Relaxed crystal structures

MoOs4B5 (P-6m2), relaxed in r2SCAN:
{"group": "P-6m2", "cell": {"a": 2.889, "c": 14.507}, "sites": [["Mo", "1a", 0, 0, 0], ["Os", "2g", 0, 0, 0.2034], ["Os", "2g", 0, 0, 0.4013], ["B", "2h", "1/3", "2/3", 0.107], ["B", "2h", "1/3", "2/3", 0.3022], ["B", "1d", "1/3", "2/3", 0.5]]}

Ta4MoReN4 (P4/mmm), relaxed in r2SCAN:
{"group": "P4/mmm", "cell": {"a": 3.041, "c": 12.544}, "sites": [["Mo", "1a", 0, 0, 0], ["Re", "1d", 0.5, 0.5, 0.5], ["Ta", "2h", 0.5, 0.5, 0.1456], ["Ta", "2g", 0, 0, 0.3557], ["N", "2g", 0, 0, 0.1782], ["N", "2h", 0.5, 0.5, 0.3266]]}

Ta4MoReN4 (Cmmm), relaxed in r2SCAN:
{"group": "Cmmm", "cell": {"a": 4.297, "b": 12.551, "c": 4.299}, "sites": [["Mo", "2a", 0, 0, 0], ["Re", "2c", 0.5, 0, 0.5], ["Ta", "4i", 0, 0.355, 0], ["Ta", "4j", 0, 0.1447, 0.5], ["N", "4i", 0, 0.1766, 0], ["N", "4j", 0, 0.3251, 0.5]]}

Ta3W2MoN4 (Amm2), relaxed in r2SCAN:
{"group": "Amm2", "cell": {"a": 4.28, "b": 4.281, "c": 12.685}, "sites": [["W", "2a", 0, 0, -0.0001], ["W", "2b", 0.5, 0, 0.5], ["Ta", "2a", 0, 0, 0.3542], ["Ta", "2a", 0, 0, 0.6486], ["Ta", "2b", 0.5, 0, 0.1506], ["Mo", "2b", 0.5, 0, 0.8569], ["N", "2a", 0, 0, 0.177], ["N", "2a", 0, 0, 0.8266], ["N", "2b", 0.5, 0, 0.3275], ["N", "2b", 0.5, 0, 0.6787]]}

Ta3Mo3N4 (Amm2), relaxed in r2SCAN:
{"group": "Amm2", "cell": {"a": 4.279, "b": 4.281, "c": 12.637}, "sites": [["Mo", "2a", 0, 0, 0], ["Mo", "2b", 0.5, 0, 0.5001], ["Ta", "2a", 0, 0, 0.3542], ["Ta", "2a", 0, 0, 0.6479], ["Ta", "2b", 0.5, 0, 0.1501], ["Mo", "2b", 0.5, 0, 0.8576], ["N", "2a", 0, 0, 0.177], ["N", "2a", 0, 0, 0.8262], ["N", "2b", 0.5, 0, 0.3272], ["N", "2b", 0.5, 0, 0.6787]]}

Ta3Mo3N4 (Cm), relaxed in r2SCAN:
{"group": "Cm", "cell": {"a": 12.984, "b": 3.027, "c": 6.056, "beta": 103.49}, "sites": [["Mo", "2a", 0, 0, 0.9965], ["Mo", "2a", -0.0007, 0, 0.5024], ["Ta", "2a", 0.1491, 0.5, 0.3243], ["Ta", "2a", 0.1484, 0.5, 0.8235], ["Ta", "2a", 0.8572, 0.5, 0.1778], ["Mo", "2a", 0.8544, 0.5, 0.6773], ["N", "2a", 0.1779, 0, 0.0879], ["N", "2a", 0.1773, 0, 0.5887], ["N", "2a", 0.8268, 0, 0.9142], ["N", "2a", 0.8266, 0, 0.4116]]}

Ta3Mo3N4 (Amm2), relaxed in PBEsol:
{"group": "Amm2", "cell": {"a": 4.265, "b": 4.266, "c": 12.52}, "sites": [["Mo", "2a", 0, 0, 0], ["Mo", "2b", 0.5, 0, 0.5002], ["Ta", "2a", 0, 0, 0.3528], ["Ta", "2a", 0, 0, 0.6494], ["Ta", "2b", 0.5, 0, 0.1513], ["Mo", "2b", 0.5, 0, 0.856], ["N", "2a", 0, 0, 0.1761], ["N", "2a", 0, 0, 0.8268], ["N", "2b", 0.5, 0, 0.3279], ["N", "2b", 0.5, 0, 0.6784]]}

Ta2NbWMo2N4 (Amm2), relaxed in PBEsol:
{"group": "Amm2", "cell": {"a": 4.269, "b": 4.272, "c": 12.528}, "sites": [["W", "2a", 0, 0, 0], ["Mo", "2b", 0.5, 0, 0.5006], ["Ta", "2a", 0, 0, 0.3517], ["Ta", "2a", 0, 0, 0.6503], ["Nb", "2b", 0.5, 0, 0.1516], ["Mo", "2b", 0.5, 0, 0.8552], ["N", "2a", 0, 0, 0.1752], ["N", "2a", 0, 0, 0.8271], ["N", "2b", 0.5, 0, 0.3292], ["N", "2b", 0.5, 0, 0.6779]]}

Ta6WMo5N8 (Pmm2), relaxed in r2SCAN:
{"group": "Pmm2", "cell": {"a": 4.28, "b": 4.28, "c": 12.649}, "sites": [["W", "1a", 0, 0, -0.0002], ["Mo", "1b", 0, 0.5, 0.5], ["Mo", "1c", 0.5, 0, 0.5002], ["Mo", "1d", 0.5, 0.5, 0], ["Ta", "1a", 0, 0, 0.3545], ["Ta", "1b", 0, 0.5, 0.8539], ["Ta", "1a", 0, 0, 0.6477], ["Ta", "1b", 0, 0.5, 0.1485], ["Ta", "1c", 0.5, 0, 0.1504], ["Ta", "1d", 0.5, 0.5, 0.6498], ["Mo", "1c", 0.5, 0, 0.857], ["Mo", "1d", 0.5, 0.5, 0.3578], ["N", "1a", 0, 0, 0.1771], ["N", "1b", 0, 0.5, 0.6768], ["N", "1a", 0, 0, 0.8263], ["N", "1b", 0, 0.5, 0.3264], ["N", "1c", 0.5, 0, 0.3272], ["N", "1d", 0.5, 0.5, 0.8269], ["N", "1c", 0.5, 0, 0.6785], ["N", "1d", 0.5, 0.5, 0.1789]]}
